Relaxed surfaces of KBe4As3 (P4/mmm)

Miller indices refer to the conventional cell with roughly a = 3.8 Å, c = 9.3 Å. A slab's termination, or an adsorbate's site, needn't be the most stable one. Unless it was free, the lattice is the bulk crystal's, which may come from another functional.

A (001) slab (12 As, 16 Be and 4 K atoms), relaxed in r2SCAN:
32
Lattice="5.3203 0 0 0 5.3203 0 0 0 35.199" pbc="T T F"
K 0 0 8.222
As 2.66 0 9.979
As 0 2.66 9.979
Be 1.35 1.35 11.209
Be 3.971 1.35 11.209
Be 1.35 3.971 11.209
Be 3.971 3.971 11.209
As 0 0 12.672
As 2.66 2.66 12.696
Be 1.324 1.324 14.157
Be 3.996 1.324 14.157
Be 1.324 3.996 14.157
Be 3.996 3.996 14.157
As 2.66 0 15.386
As 0 2.66 15.386
K 0 0 17.605
K 2.66 2.66 17.594
As 2.66 0 19.813
As 0 2.66 19.813
Be 1.336 1.336 21.043
Be 3.985 1.336 21.043
Be 1.336 3.985 21.043
Be 3.985 3.985 21.043
As 0 0 22.503
As 2.66 2.66 22.527
Be 1.311 1.311 23.991
Be 4.01 1.311 23.991
Be 1.311 4.01 23.991
Be 4.01 4.01 23.991
As 2.66 0 25.22
As 0 2.66 25.22
K 2.66 2.66 26.977

A (001) slab (6 As, 8 Be and 2 K atoms), relaxed in r2SCAN with the first 6 atoms held:
16
Lattice="3.762 0 0 0 3.762 0 0 0 32.9921" pbc="T T F"
As 1.881 1.881 13.186
K 0 0 15.393
As 1.881 1.881 17.6
Be 1.881 0 18.83
Be 0 1.881 18.83
As 0 0 20.302
As 1.881 1.881 7.748
Be 1.881 0 8.945
Be 0 1.881 8.945
As 0 0 10.505
Be 1.881 0 11.926
Be 0 1.881 11.926
Be 1.881 0 21.754
Be 0 1.881 21.754
As 1.881 1.881 22.999
K 0 0 25.002

A (102) slab (12 As, 16 Be and 4 K atoms), relaxed in r2SCAN:
32
Lattice="3.762 0 0 0 12.3707 0 0 0 26.3091" pbc="T T F"
Be 1.881 2.798 8.382
Be 0 6.226 8.374
As 1.881 0.639 8.516
As 0 3.946 8.553
K 0 10.122 8.638
As 1.881 7.236 8.679
Be 0 1.554 9.335
Be 1.881 5.259 9.679
Be 1.881 0.441 10.784
Be 0 3.95 11.012
As 1.881 10.688 11.487
K 0 7.79 11.623
As 0 1.622 11.681
As 1.881 4.891 11.855
Be 0 11.662 12.239
Be 1.881 2.774 12.577
Be 1.881 10.527 13.732
Be 0 1.639 14.07
As 1.881 8.41 14.454
As 0 11.679 14.628
K 0 5.511 14.686
As 1.881 2.613 14.822
Be 0 9.351 15.297
Be 1.881 0.489 15.525
Be 1.881 8.041 16.63
Be 0 11.747 16.974
As 1.881 6.065 17.631
K 0 3.179 17.671
As 1.881 0.291 17.793
As 0 9.355 17.756
Be 0 7.075 17.935
Be 1.881 10.503 17.927

A (103) slab (30 As, 40 Be and 10 K atoms), relaxed in r2SCAN:
80
Lattice="7.524 0 0 0 14.9598 0 0 0 27.9067" pbc="T T F"
K 0 0.437 7.849
As 1.891 2.964 8.202
As 5.633 2.964 8.202
Be 1.877 5.09 8.542
Be 5.647 5.09 8.542
As 0 6.192 8.915
As 3.762 6.18 8.913
Be 3.762 3.648 9.191
Be 0 3.693 9.189
Be 0 8.445 9.224
Be 3.762 8.432 9.218
As 1.884 9.363 9.722
As 5.64 9.363 9.722
Be 1.88 7.208 10.272
Be 5.644 7.208 10.272
K 3.762 12.148 10.291
Be 1.888 2.24 10.351
Be 5.636 2.24 10.351
K 0 12.06 10.421
As 1.868 0.005 10.641
As 5.656 0.005 10.641
Be 0 5.641 11.316
Be 3.762 5.642 11.306
Be 3.762 0.81 11.545
As 0 3.215 11.491
As 3.762 3.209 11.487
Be 0 0.817 11.608
As 1.883 6.387 12.325
As 5.641 6.387 12.325
Be 1.876 4.159 12.592
Be 5.648 4.159 12.592
K 0 9.257 12.725
K 3.762 9.292 12.698
Be 1.869 14.381 12.83
Be 5.655 14.381 12.83
As 1.882 12.159 13.149
As 5.642 12.159 13.149
Be 0 2.767 13.83
Be 3.762 2.768 13.828
As 3.762 0.384 13.931
As 0 0.386 13.975
Be 0 12.961 14.079
Be 3.762 12.962 14.076
As 1.88 3.57 14.758
As 5.644 3.57 14.758
Be 1.893 1.348 15.076
Be 5.631 1.348 15.076
K 0 6.437 15.208
K 3.762 6.472 15.182
Be 1.886 11.57 15.315
Be 5.638 11.57 15.315
As 1.879 9.342 15.582
As 5.645 9.342 15.582
Be 3.762 14.912 16.299
As 0 12.52 16.42
As 3.762 12.515 16.416
Be 0 14.919 16.362
Be 0 10.087 16.601
Be 3.762 10.088 16.591
As 1.894 0.765 17.266
As 5.63 0.765 17.266
K 3.762 3.669 17.486
K 0 3.581 17.616
Be 1.882 8.521 17.635
Be 5.642 8.521 17.635
Be 1.874 13.489 17.556
Be 5.65 13.489 17.556
As 1.878 6.366 18.185
As 5.646 6.366 18.185
Be 0 7.297 18.689
Be 3.762 7.284 18.683
Be 3.762 12.036 18.718
Be 0 12.081 18.716
As 0 9.549 18.994
As 3.762 9.537 18.992
Be 1.885 10.639 19.365
Be 5.639 10.639 19.365
As 1.871 12.765 19.705
As 5.653 12.765 19.705
K 3.762 0.333 20.058
